Relaxed point defects in BaMg2N2 (P-3m1)

Each is one defect in a periodic cell, named by the atoms that it adds and removes. Nearby atoms may have rearranged, and its site needn't be the most stable one. Unless it was free, the lattice is the bulk crystal's, which may come from another functional.

One Ba vacancy (Ba17Mg36N36, net moment 1.5 μB), relaxed in r2SCAN+rVV10:
89
Lattice="-10.9996 0 0 5.4998 -9.5259 0 -16.4994 9.5259 13.3759" pbc="T T T"
Ba -5.5 -3.191 0.055
Ba -9.284 -3.056 0.103
Ba -1.716 -3.056 0.103
Mg -11 -0.243 1.545
N 0 -4.51 1.917
N -7.319 -4.231 1.948
N -3.681 -4.231 1.948
N -9.096 -0.915 1.938
N -1.904 -0.915 1.938
N -5.5 -7.622 2.024
N -1.78 -7.377 2.021
N 1.779 -7.377 2.021
N -5.5 -1.048 1.97
Mg -5.5 -5.361 2.505
Mg -9.07 -5.33 2.511
Mg -1.93 -5.33 2.511
Mg -7.322 -2.056 2.506
Mg -3.678 -2.056 2.506
Mg -5.5 1.036 2.51
Mg -13.005 1.128 2.603
Mg -8.995 1.128 2.603
Mg -11 -4.121 4.085
Mg -12.658 -1.176 4.058
Mg -9.341 -1.176 4.058
Mg -7.281 -4.2 4.153
Mg -3.719 -4.2 4.153
Mg -5.5 -1.101 4.166
Mg -11 2.042 4.179
Mg -14.755 2.181 4.221
Mg -7.245 2.181 4.221
N -5.5 -5.33 4.673
N -9.154 -5.246 4.691
N -1.847 -5.246 4.691
N -7.36 -2.114 4.666
N -3.64 -2.114 4.666
N -5.5 1.043 4.758
N -12.86 1.071 4.756
N -9.14 1.071 4.756
N -11 -2.148 4.984
Ba -12.862 -3.201 6.646
Ba -9.137 -3.201 6.646
Ba -14.62 -0.057 6.559
Ba -7.38 -0.057 6.559
Ba -11 -0.024 6.742
Ba -12.813 3.186 6.664
Ba -9.187 3.186 6.664
Ba -16.5 3.212 6.793
Ba -5.5 -3.178 6.916
N -18.318 2.124 8.606
N -14.682 2.124 8.606
N -16.5 -1.111 8.697
N -12.809 -1.068 8.677
N -9.191 -1.068 8.677
N -11 2.099 8.653
N -20.186 5.296 8.726
N -16.5 5.26 8.673
N -12.814 5.296 8.726
Mg -11 -2.175 9.2
Mg -16.5 0.987 9.154
Mg -12.875 1.049 9.172
Mg -9.125 1.049 9.172
Mg -18.362 4.255 9.227
Mg -14.637 4.255 9.227
Mg -14.598 -2.089 9.281
Mg -7.402 -2.089 9.281
Mg -11 4.171 9.307
Mg -18.292 2.111 10.801
Mg -14.707 2.111 10.801
Mg -16.5 -1.074 10.887
Mg -12.706 -1.011 10.928
Mg -9.293 -1.011 10.928
Mg -11 1.941 10.869
Mg -20.146 5.302 10.927
Mg -16.5 5.253 10.883
Mg -12.854 5.302 10.927
N -20.101 1.082 11.315
N -12.898 1.082 11.315
N -16.5 1.047 11.359
N -18.33 4.201 11.427
N -14.669 4.201 11.427
N -16.5 7.331 11.384
N -22 4.189 11.48
N -23.871 7.42 11.475
N -20.128 7.42 11.475
Ba -18.436 0.014 13.307
Ba -14.564 0.014 13.307
Ba -20.219 3.019 13.273
Ba -12.781 3.019 13.273
Ba -16.5 3.099 13.328
